Relaxed crystal structures

NaV(PO4)F (Pna21), relaxed in r2SCAN+U:
{"group": "Pna2_1", "cell": {"a": 12.617, "b": 6.224, "c": 10.593}, "sites": [["Na", "4a", 0.0976, 0.2534, 0], ["Na", "4a", 0.1568, 0.7103, 0.3115], ["V", "4a", 0.1135, -0.0208, 0.5766], ["V", "4a", 0.2281, 0.7352, 0.8446], ["P", "4a", 0.0199, 0.1728, 0.3163], ["P", "4a", 0.1887, 0.4778, 0.5837], ["O", "4a", 0.0096, 0.0792, 0.1806], ["O", "4a", 0.0308, 0.9804, 0.4072], ["O", "4a", 0.0745, 0.683, 0.8514], ["O", "4a", 0.1202, 0.3134, 0.3172], ["O", "4a", 0.1142, 0.2858, 0.5886], ["O", "4a", 0.122, 0.6716, 0.5418], ["O", "4a", 0.2233, 0.9491, 0.9834], ["O", "4a", 0.2567, 0.0125, 0.2118], ["F", "4a", 0.2072, 0.9819, 0.7284], ["F", "4a", 0.2481, -0.0091, 0.4697]]}

Na2V2(PO4)(SO4)F3 (F222), relaxed in r2SCAN+U:
{"group": "F222", "cell": {"a": 9.144, "b": 8.984, "c": 10.606}, "sites": [["Na", "8e", 0.2979, 0, 0], ["V", "8g", 0, 0, 0.1838], ["P", "4c", 0.25, 0.25, 0.25], ["S", "4d", 0.25, 0.25, 0.75], ["O", "16k", 0.156, 0.1509, 0.1641], ["O", "16k", 0.1603, 0.8421, 0.1649], ["F", "4a", 0, 0, 0], ["F", "8g", 0, 0, 0.3609]]}

Na2V2(PO4)(SO4)F3 (P42/m), relaxed in r2SCAN+U:
{"group": "P4_2/m", "cell": {"a": 6.411, "c": 10.632}, "sites": [["Na", "4j", 0.2837, 0.8132, 0], ["V", "4i", 0, 0.5, 0.1841], ["P", "2e", 0, 0, 0.25], ["S", "2f", 0.5, 0.5, 0.25], ["O", "8k", -0.0178, 0.1926, 0.1647], ["O", "8k", 0.3182, 0.5097, 0.1653], ["F", "2c", 0, 0.5, 0], ["F", "4i", 0, 0.5, 0.3606]]}

NaV(SO4)F2 (P21/c), relaxed in r2SCAN+U:
{"group": "P2_1/n", "cell": {"a": 5.151, "b": 12.22, "c": 7.017, "beta": 104}, "sites": [["Na", "4e", 0.4681, 0.2064, 0.317], ["V", "2a", 0, 0, 0], ["V", "2d", 0, 0, 0.5], ["S", "4e", 0.4349, 0.1203, 0.8126], ["O", "4e", 0.2497, 0.1213, 0.9494], ["O", "4e", 0.3723, 0.023, 0.684], ["O", "4e", 0.7121, 0.1083, 0.9394], ["O", "4e", 0.4142, 0.2219, 0.7059], ["F", "4e", 0.1067, 0.0574, 0.2704], ["F", "4e", 0.8679, 0.138, 0.5503]]}

NaVSO3F4 (P21/m), relaxed in r2SCAN+U:
{"group": "P2_1/m", "cell": {"a": 6.521, "b": 7.343, "c": 6.975, "beta": 115.62}, "sites": [["Na", "2e", 0.5307, 0.25, 1.029], ["V", "2a", 0, 0, 0], ["S", "2e", 0.3136, 0.25, 0.3845], ["O", "4f", 0.1772, 0.0847, 0.3145], ["O", "2e", 0.5235, 0.25, 0.367], ["F", "2e", 0.3801, 0.25, 0.6289], ["F", "2e", 0.9247, 0.25, 0.9055], ["F", "4f", 0.2696, 0.014, 0.9654]]}

NaV(SO4)F2 (Pccn), relaxed in r2SCAN+U:
{"group": "Pccn", "cell": {"a": 5.176, "b": 5.307, "c": 17.543}, "sites": [["Na", "4d", 0.25, 0.75, 0.1787], ["V", "4a", 0, 0, 0], ["S", "4d", 0.25, 0.75, 0.8466], ["O", "8e", 0.8676, 0.0478, 0.1033], ["O", "8e", 0.9508, 0.3682, 0.1989], ["F", "4d", 0.25, 0.75, 0.0441], ["F", "4c", 0.25, 0.25, 0.0215]]}

NaV(SO4)F2 (P21/c), relaxed in r2SCAN+U:
{"group": "P2_1/c", "cell": {"a": 5.116, "b": 5.162, "c": 17.676, "beta": 90.43}, "sites": [["Na", "4e", 0.247, 0.7364, 0.1774], ["V", "2a", 0, 0, 0], ["V", "2d", 0.5, 0.5, 0], ["S", "4e", 0.2591, 0.7738, 0.8457], ["O", "4e", 0.1179, 0.967, 0.8955], ["O", "4e", 0.418, 0.5929, 0.8953], ["O", "4e", 1.0679, 0.6218, 0.8039], ["O", "4e", 0.4353, 0.9176, 0.7974], ["F", "4e", 0.3105, 0.809, 0.0416], ["F", "4e", 0.1754, 0.3239, 0.0098]]}

NaV(SO4)F2 (P21/m), relaxed in r2SCAN+U:
{"group": "P2_1/m", "cell": {"a": 8.408, "b": 6.017, "c": 5.045, "beta": 106.99}, "sites": [["Na", "2e", 0.3755, 0.25, 0.334], ["V", "2a", 0, 0, 0], ["S", "2e", 0.3344, 0.75, 0.982], ["O", "2e", 0.4896, 0.75, 0.2032], ["O", "2e", 0.3546, 0.75, 0.7075], ["O", "4f", 0.2342, 0.5471, 1.0184], ["F", "2e", 0.0158, 0.75, 0.253], ["F", "2e", 0.0816, 0.25, 0.2644]]}
